Relaxed structures from a DFT study of SiCl2I adsorbed on Ru/Si-terminated CsCl-type RuSi(110)

They can include metastable forms and reference structures, such as a clean host or a free molecule. Learned potentials proposed many of the starting structures, and made any amorphous part.

A slab (Cl2IRu32Si33), relaxed in rev-vdW-DF2 with the first 32 atoms held:
68
Lattice="10.1525 0 0 -3.3842 9.5719 0 0 0 22.5" pbc="T T F"
Ru 0.846 1.196 6
Si 3.384 1.196 6
Ru 5.922 1.196 6
Si 8.46 1.196 6
Si 0 3.59 6
Ru 2.538 3.59 6
Si 5.076 3.59 6
Ru 7.614 3.59 6
Ru -0.846 5.982 6
Si 1.692 5.982 6
Ru 4.23 5.982 6
Si 6.768 5.982 6
Si -1.692 8.375 6
Ru 0.846 8.375 6
Si 3.384 8.375 6
Ru 5.922 8.375 6
Si 0 0 8.072
Ru 2.538 0 8.072
Si 5.076 0 8.072
Ru 7.614 0 8.072
Ru -0.846 2.393 8.072
Si 1.692 2.393 8.072
Ru 4.23 2.393 8.072
Si 6.768 2.393 8.072
Si -1.692 4.786 8.072
Ru 0.846 4.786 8.072
Si 3.384 4.786 8.072
Ru 5.922 4.786 8.072
Ru -2.538 7.179 8.072
Si 0 7.179 8.072
Ru 2.538 7.179 8.072
Si 5.076 7.179 8.072
Ru 0.841 1.198 10.084
Ru 5.875 1.229 10.12
Ru 2.536 3.587 10.121
Ru 7.593 3.609 10.123
Ru -0.804 5.945 10.127
Ru 4.26 5.972 10.101
Ru 0.846 8.369 10.093
Ru 5.921 8.372 10.08
Si 3.368 1.165 10.17
Si 8.457 1.196 10.177
Si -0.009 3.579 10.208
Si 5.099 3.609 10.196
Si 1.69 5.998 10.197
Si 6.78 5.988 10.206
Si -1.692 8.371 10.17
Si 3.384 8.389 10.171
Ru 7.607 0.003 12.116
Ru 9.293 2.363 12.133
Si 3.377 4.837 12.093
Ru -2.519 7.204 12.117
Ru 2.575 7.212 12.119
Ru -0.854 9.555 12.122
Si 1.665 2.344 12.167
Ru 4.21 2.433 12.228
Ru 0.866 4.785 12.23
Ru 5.931 4.793 12.216
Si 5.075 0.03 12.3
Si 6.755 2.349 12.273
Si -1.68 4.794 12.255
Si 0.017 7.187 12.275
Si 5.114 7.238 12.277
Si 6.74 9.546 12.326
Si 3.975 3.089 14.439
I 1.641 4.484 14.91
Cl 5.453 4.626 14.886
Cl 3.995 1.933 16.159

A slab (Cl2IRu32Si33), relaxed in rev-vdW-DF2 with the first 32 atoms held:
68
Lattice="10.1525 0 0 -3.3842 9.5719 0 0 0 22.5" pbc="T T F"
Ru 0.846 1.196 6
Si 3.384 1.196 6
Ru 5.922 1.196 6
Si 8.46 1.196 6
Si 0 3.59 6
Ru 2.538 3.59 6
Si 5.076 3.59 6
Ru 7.614 3.59 6
Ru -0.846 5.982 6
Si 1.692 5.982 6
Ru 4.23 5.982 6
Si 6.768 5.982 6
Si -1.692 8.375 6
Ru 0.846 8.375 6
Si 3.384 8.375 6
Ru 5.922 8.375 6
Si 0 0 8.072
Ru 2.538 0 8.072
Si 5.076 0 8.072
Ru 7.614 0 8.072
Ru -0.846 2.393 8.072
Si 1.692 2.393 8.072
Ru 4.23 2.393 8.072
Si 6.768 2.393 8.072
Si -1.692 4.786 8.072
Ru 0.846 4.786 8.072
Si 3.384 4.786 8.072
Ru 5.922 4.786 8.072
Ru -2.538 7.179 8.072
Si 0 7.179 8.072
Ru 2.538 7.179 8.072
Si 5.076 7.179 8.072
Ru 0.847 1.201 10.085
Ru 5.92 1.198 10.087
Ru 2.512 3.611 10.119
Ru 7.618 3.592 10.085
Ru -0.817 5.965 10.119
Ru 4.202 6.001 10.117
Ru 0.873 8.355 10.117
Ru 5.925 8.374 10.087
Si 3.384 1.196 10.182
Si 8.459 1.194 10.17
Si -0.01 3.575 10.195
Si 5.078 3.585 10.182
Si 1.682 5.968 10.215
Si 6.767 5.982 10.182
Si -1.697 8.376 10.182
Si 3.4 8.398 10.169
Ru 2.527 0.011 12.123
Ru 7.615 0.001 12.118
Ru 4.229 2.384 12.127
Ru 9.288 2.367 12.121
Ru 5.936 4.779 12.123
Ru 7.606 7.175 12.127
Si 1.692 2.378 12.241
Ru 0.836 4.771 12.225
Si 3.427 4.781 12.236
Si 8.446 4.78 12.241
Si -0.019 7.218 12.236
Ru 2.537 7.178 12.241
Si 6.754 2.389 12.282
Si 5.075 7.165 12.263
Si 1.679 9.566 12.264
Si 6.769 9.557 12.282
Si 2.441 7.041 14.587
I 0.921 4.893 15.005
Cl 4.117 6.576 15.739
Cl 1.448 8.466 15.742

A slab (Cl2IRu32Si33), relaxed in rev-vdW-DF2 with the first 32 atoms held:
68
Lattice="10.1525 0 0 -3.3842 9.5719 0 0 0 22.5" pbc="T T F"
Ru 0.846 1.196 6
Si 3.384 1.196 6
Ru 5.922 1.196 6
Si 8.46 1.196 6
Si 0 3.59 6
Ru 2.538 3.59 6
Si 5.076 3.59 6
Ru 7.614 3.59 6
Ru -0.846 5.982 6
Si 1.692 5.982 6
Ru 4.23 5.982 6
Si 6.768 5.982 6
Si -1.692 8.375 6
Ru 0.846 8.375 6
Si 3.384 8.375 6
Ru 5.922 8.375 6
Si 0 0 8.072
Ru 2.538 0 8.072
Si 5.076 0 8.072
Ru 7.614 0 8.072
Ru -0.846 2.393 8.072
Si 1.692 2.393 8.072
Ru 4.23 2.393 8.072
Si 6.768 2.393 8.072
Si -1.692 4.786 8.072
Ru 0.846 4.786 8.072
Si 3.384 4.786 8.072
Ru 5.922 4.786 8.072
Ru -2.538 7.179 8.072
Si 0 7.179 8.072
Ru 2.538 7.179 8.072
Si 5.076 7.179 8.072
Ru 0.847 1.194 10.101
Ru 5.923 1.196 10.078
Ru 2.486 3.626 10.122
Ru 7.613 3.587 10.087
Ru -0.843 5.98 10.121
Ru 4.233 5.982 10.1
Ru 5.967 8.344 10.12
Ru 0.847 8.377 10.087
Si 3.384 1.204 10.178
Si 8.459 1.189 10.181
Si -0.014 3.562 10.186
Si 5.069 3.587 10.178
Si 1.713 6.005 10.186
Si 6.756 5.972 10.203
Si -1.686 8.39 10.203
Si 3.391 8.379 10.18
Ru 2.566 0.027 12.134
Ru 4.222 2.399 12.114
Ru 9.291 2.37 12.135
Si 8.43 4.747 12.145
Ru 5.906 4.75 12.134
Si 0.026 7.221 12.146
Ru 2.555 7.201 12.134
Ru 4.233 9.57 12.115
Ru 0.808 4.812 12.242
Ru -2.523 7.168 12.213
Si 5.108 0.048 12.319
Si 6.734 2.347 12.319
Si 1.697 2.424 12.288
Si 3.356 4.771 12.289
Si 5.083 7.181 12.268
Si 6.768 9.565 12.267
Si 0.33 5.143 14.509
I -1.921 6.741 14.889
Cl -0.263 3.533 15.697
Cl 1.649 6.222 15.712

A slab (Cl2IRu32Si33), relaxed in rev-vdW-DF2 with the first 32 atoms held:
68
Lattice="10.1525 0 0 -3.3842 9.5719 0 0 0 22.5" pbc="T T F"
Ru 0.846 1.196 6
Si 3.384 1.196 6
Ru 5.922 1.196 6
Si 8.46 1.196 6
Si 0 3.59 6
Ru 2.538 3.59 6
Si 5.076 3.59 6
Ru 7.614 3.59 6
Ru -0.846 5.982 6
Si 1.692 5.982 6
Ru 4.23 5.982 6
Si 6.768 5.982 6
Si -1.692 8.375 6
Ru 0.846 8.375 6
Si 3.384 8.375 6
Ru 5.922 8.375 6
Si 0 0 8.072
Ru 2.538 0 8.072
Si 5.076 0 8.072
Ru 7.614 0 8.072
Ru -0.846 2.393 8.072
Si 1.692 2.393 8.072
Ru 4.23 2.393 8.072
Si 6.768 2.393 8.072
Si -1.692 4.786 8.072
Ru 0.846 4.786 8.072
Si 3.384 4.786 8.072
Ru 5.922 4.786 8.072
Ru -2.538 7.179 8.072
Si 0 7.179 8.072
Ru 2.538 7.179 8.072
Si 5.076 7.179 8.072
Ru 0.875 1.179 10.119
Ru 5.894 1.216 10.117
Ru 2.565 3.57 10.117
Ru 7.617 3.588 10.087
Ru -0.846 5.987 10.085
Ru 4.228 5.984 10.087
Ru 0.82 8.397 10.119
Ru 5.926 8.378 10.085
Si 3.374 1.182 10.215
Si 8.459 1.196 10.181
Si -0.005 3.589 10.182
Si 5.092 3.612 10.169
Si 1.692 5.981 10.181
Si 6.766 5.98 10.17
Si -1.703 8.361 10.194
Si 3.386 8.371 10.182
Ru 9.298 2.388 12.127
Ru 0.834 4.797 12.123
Ru 5.923 4.786 12.117
Ru 2.537 7.169 12.127
Ru 7.595 7.153 12.12
Ru 4.244 9.565 12.123
Si 1.673 2.432 12.236
Ru 4.229 2.391 12.239
Si -0.001 7.164 12.241
Ru -0.856 9.556 12.225
Si 1.734 9.566 12.236
Si 6.754 9.566 12.24
Si 6.767 2.378 12.263
Si 3.371 4.779 12.263
Si 8.461 4.771 12.282
Si 5.062 7.174 12.282
Si 4.131 2.256 14.585
I 2.609 0.109 15.006
Cl 5.804 1.788 15.738
Cl 3.139 3.684 15.738
